Relaxed structures from a DFT study of Zr on Si's site in SiO2 (P3221)

They can include metastable forms and reference structures, such as a clean host or a free molecule. Learned potentials proposed many of the starting structures, and made any amorphous part.

A periodic cell (O96Si47Zr, charge -1, net moment 1 μB), relaxed in HSE06:
144
Lattice="-12.2981 4.2602 0 -2.4596 -12.7805 0 7.3788 4.2602 10.8321" pbc="T T T"
Si -13.478 -6.26 0.022
Si -8.582 -6.282 0.017
Si -6.051 -2.008 0.008
Si -1.134 -2.003 0.035
Si -11.032 -1.913 0.114
O -2.162 -6.381 0.317
O -4.606 -10.309 0.619
O -11.953 2.522 0.597
O -6.975 2.512 0.592
O -12.034 -5.978 0.676
O -7.124 -6.025 0.657
O -4.6 -1.763 0.663
O -9.553 -1.701 0.713
O -4.65 -6.777 1.122
O -7.087 -2.496 1.142
O -4.577 1.71 1.147
O -9.436 1.897 1.1
O -2.169 -11.044 1.185
O -9.583 -6.75 1.191
O -2.122 -2.481 1.221
O -12.052 -2.396 1.261
Si -1.32 -6.579 1.688
Si -10.923 1.947 1.724
Si -3.633 -10.81 1.806
Si -11.035 -6.486 1.837
Si -6.087 -6.509 1.795
Si -3.594 -2.25 1.834
Si -8.526 -2.244 1.824
Si -6.029 1.99 1.789
O -11.307 0.484 2.178
O -1.7 -7.993 2.395
O -9.05 -3.633 2.448
O -4.128 -3.637 2.437
O -11.568 -7.862 2.471
O -6.579 -7.886 2.467
O -6.574 0.631 2.459
O -1.702 0.598 2.452
O -1.655 -5.357 2.625
O -5.992 -5.381 2.941
O 1.403 -1.217 2.932
O -5.968 3.121 2.939
O -3.594 -9.696 2.968
O -10.941 -5.363 2.988
O -8.398 -1.16 3.003
O -3.557 -1.136 2.999
Si -2.618 -8.57 3.583
Si -7.526 -8.51 3.611
Si -5.027 -4.273 3.606
Zr -0.312 -4.263 3.639
Si -9.999 -4.216 3.62
Si -7.487 -0.002 3.634
Si -2.625 0.011 3.641
Si -10.021 4.21 3.599
O -8.467 -7.366 4.237
O -10.911 -3.057 4.249
O -3.573 1.172 4.24
O -3.543 -7.436 4.25
O -5.929 -3.114 4.266
O 1.315 1.048 4.285
O -8.421 1.131 4.279
O -1.698 -9.216 4.742
O -1.618 -3.183 4.71
O -9.053 3.622 4.749
O -9.058 -4.868 4.765
O -4.133 -4.938 4.763
O -6.561 -0.628 4.799
O -1.701 -0.536 4.837
O -4.171 3.651 4.8
O 1.056 -4.742 5.044
Si -8.541 -6.25 5.402
Si -3.593 -6.309 5.399
Si -5.996 -2 5.425
Si 1.25 2.191 5.419
Si -8.549 2.254 5.425
Si -3.655 2.26 5.427
Si 1.399 -6.225 5.463
Si -1.288 -1.915 5.587
O -2.129 -6.096 6.037
O -9.393 -1.988 6.042
O 0.276 -1.781 6.004
O -4.543 -1.682 6.048
O -7.088 -6.023 6.062
O 2.702 2.449 6.069
O -7.108 2.519 6.094
O -2.212 2.513 6.09
O -7.103 6.022 6.54
O -4.615 -6.784 6.559
O 0.373 -6.783 6.601
O -6.93 -2.566 6.617
O 2.735 -2.485 6.579
O -4.664 1.738 6.573
O 0.23 1.722 6.582
O -2.106 -2.073 6.977
Si -6.059 -6.502 7.212
Si -1.097 -6.545 7.198
Si -8.414 -2.406 7.224
Si 1.261 -2.254 7.185
Si -6.104 2.009 7.246
Si -1.209 2.009 7.249
Si 3.749 1.99 7.204
Si -3.662 -2.079 7.342
O -1.601 -7.929 7.856
O -8.919 -3.776 7.904
O 0.755 -3.597 7.906
O -4.144 -3.519 7.863
O -6.649 0.649 7.909
O 3.259 0.609 7.863
O -1.791 0.683 7.943
O -4.139 4.927 7.896
O -5.941 -5.363 8.348
O -1.081 -5.406 8.347
O 1.316 -1.093 8.313
O 3.884 -5.526 8.354
O -5.985 3.145 8.379
O 3.843 3.113 8.358
O -1.068 3.151 8.377
O -3.805 -0.98 8.517
Si 2.343 -8.56 9.024
Si -0.167 -4.272 9.034
Si -5.028 -4.218 9.011
Si -7.592 -0.06 9.011
Si 2.299 -0.022 8.993
Si -5.072 4.287 9.046
Si -0.097 4.265 9.011
Si -2.714 0.056 9.112
O 1.417 -7.381 9.614
O 3.597 -3.287 9.566
O -1.004 5.437 9.631
O -1.119 -3.18 9.734
O -5.99 -3.14 9.718
O 1.414 1.126 9.689
O -6.034 5.405 9.693
O -3.576 1.201 9.818
O -4.007 -4.827 10.097
O 3.225 -0.725 10.106
O 0.773 -4.918 10.177
O -1.738 -0.664 10.177
O -6.666 -0.646 10.197
O 0.817 3.627 10.178
O 5.663 3.62 10.242
O -4.135 3.69 10.206
Si 3.681 -2.146 10.706
Si 1.322 -6.292 10.802
Si -1.055 6.579 10.77

A periodic cell (O96Si47Zr), relaxed in HSE06:
144
Lattice="-12.2981 4.2602 0 -2.4596 -12.7805 0 7.3788 4.2602 10.8321" pbc="T T T"
Si -13.464 -6.267 0.01
Si -8.558 -6.277 0.001
Si -6.036 -2.002 0.036
Si -1.137 -1.964 0.014
Si -11.019 -1.975 0.066
O -2.153 -6.271 0.451
O -4.612 -10.288 0.613
O -7.104 -6.026 0.647
O -6.999 2.525 0.609
O -11.953 2.626 0.554
O -12.02 -6 0.669
O -4.586 -1.755 0.701
O -9.556 -1.741 0.693
O -4.639 -6.794 1.12
O -4.589 1.743 1.137
O -9.465 1.901 1.122
O -2.176 -11.041 1.159
O -9.562 -6.77 1.161
O -12.016 -2.494 1.23
O -7.074 -2.486 1.173
O -2.085 -2.458 1.235
Si -1.26 -6.723 1.712
Si -10.949 2.079 1.697
Si -3.64 -10.815 1.788
Si -11.008 -6.51 1.815
Si -6.075 -6.512 1.79
Si -8.526 -2.247 1.825
Si -6.035 2.006 1.795
Si -3.562 -2.228 1.859
O -11.476 0.66 2.208
O -1.714 -8.141 2.33
O -1.712 0.584 2.418
O -11.543 -7.883 2.456
O -6.585 -7.876 2.47
O -9.04 -3.627 2.472
O -4.043 -3.638 2.467
O -6.585 0.641 2.45
O -1.453 -5.648 2.884
O -5.951 -5.375 2.926
O 1.367 -1.149 2.942
O -3.612 -9.748 2.999
O -10.905 -5.399 2.977
O -8.449 -1.125 2.976
O -3.533 -1.127 3.041
O -5.965 3.122 2.958
Si -2.629 -8.615 3.579
Si -7.53 -8.497 3.617
Si -9.974 -4.26 3.625
Si -4.994 -4.273 3.602
Zr -0.335 -4.258 3.606
Si -7.507 0.008 3.616
Si -2.641 0.077 3.637
Si -10.006 4.249 3.607
O -8.49 -7.363 4.236
O -3.519 -7.432 4.213
O -3.597 1.249 4.193
O -10.93 -3.139 4.274
O -5.911 -3.124 4.253
O -8.442 1.136 4.276
O 1.336 1.093 4.278
O -1.404 -2.848 4.359
O -1.691 -9.19 4.757
O -9.034 -4.873 4.786
O -4.078 -4.934 4.753
O -6.584 -0.64 4.769
O -9.058 3.631 4.754
O -4.163 3.703 4.819
O -1.726 -0.362 4.9
O 0.833 -4.933 4.987
Si -8.532 -6.266 5.418
Si -3.572 -6.325 5.384
Si -6.019 -2.005 5.405
Si 1.27 2.219 5.429
Si -8.548 2.262 5.423
Si -3.647 2.302 5.419
Si 1.357 -6.35 5.505
Si -1.24 -1.765 5.527
O -2.098 -6.098 6.016
O -4.578 -1.685 6.047
O 0.29 -1.686 6.034
O -7.069 -6.063 6.06
O -9.449 -1.917 6.065
O -7.111 2.52 6.096
O -2.199 2.52 6.088
O 2.728 2.463 6.064
O -4.591 -6.795 6.547
O -6.98 -2.567 6.575
O 2.719 -2.487 6.561
O 0.255 1.746 6.591
O -4.652 1.764 6.561
O -7.088 6.024 6.569
O 0.356 -6.882 6.657
O -2.127 -2.239 6.784
Si -1.121 -6.575 7.222
Si -6.038 -6.531 7.212
Si -8.438 -2.372 7.223
Si 1.269 -2.223 7.205
Si -6.089 2.02 7.238
Si -1.197 2.001 7.242
Si 3.754 1.994 7.214
Si -3.649 -2.142 7.282
O -4.141 -3.566 7.831
O 0.731 -3.594 7.848
O -1.675 -7.936 7.868
O -8.962 -3.739 7.89
O -6.607 0.643 7.89
O -1.744 0.634 7.894
O 3.255 0.615 7.871
O -4.1 4.9 7.917
O -5.942 -5.384 8.341
O -1.078 -5.413 8.343
O 3.9 -5.494 8.355
O 1.349 -1.109 8.37
O -5.988 3.15 8.383
O -1.087 3.105 8.415
O 3.821 3.124 8.362
O -3.696 -1.056 8.472
Si 2.309 -8.533 9.014
Si -0.167 -4.261 9.008
Si -5.03 -4.234 8.996
Si -7.545 -0.044 9.006
Si 2.323 -0.011 9.026
Si -0.131 4.236 9.044
Si -2.665 0.027 9.073
Si -5.062 4.28 9.056
O 1.39 -7.354 9.61
O 3.696 -3.235 9.589
O -5.98 -3.135 9.691
O -1.11 -3.148 9.687
O 1.432 1.129 9.724
O -3.562 1.177 9.738
O -6.004 5.419 9.702
O -1.04 5.4 9.679
O -4.023 -4.842 10.097
O 3.266 -0.692 10.141
O 0.781 -4.883 10.156
O -6.618 -0.634 10.189
O -1.707 -0.641 10.185
O 0.82 3.624 10.195
O 5.629 3.641 10.228
O -4.162 3.654 10.237
Si 3.717 -2.111 10.743
Si 1.313 -6.262 10.795
Si -1.071 6.573 10.783
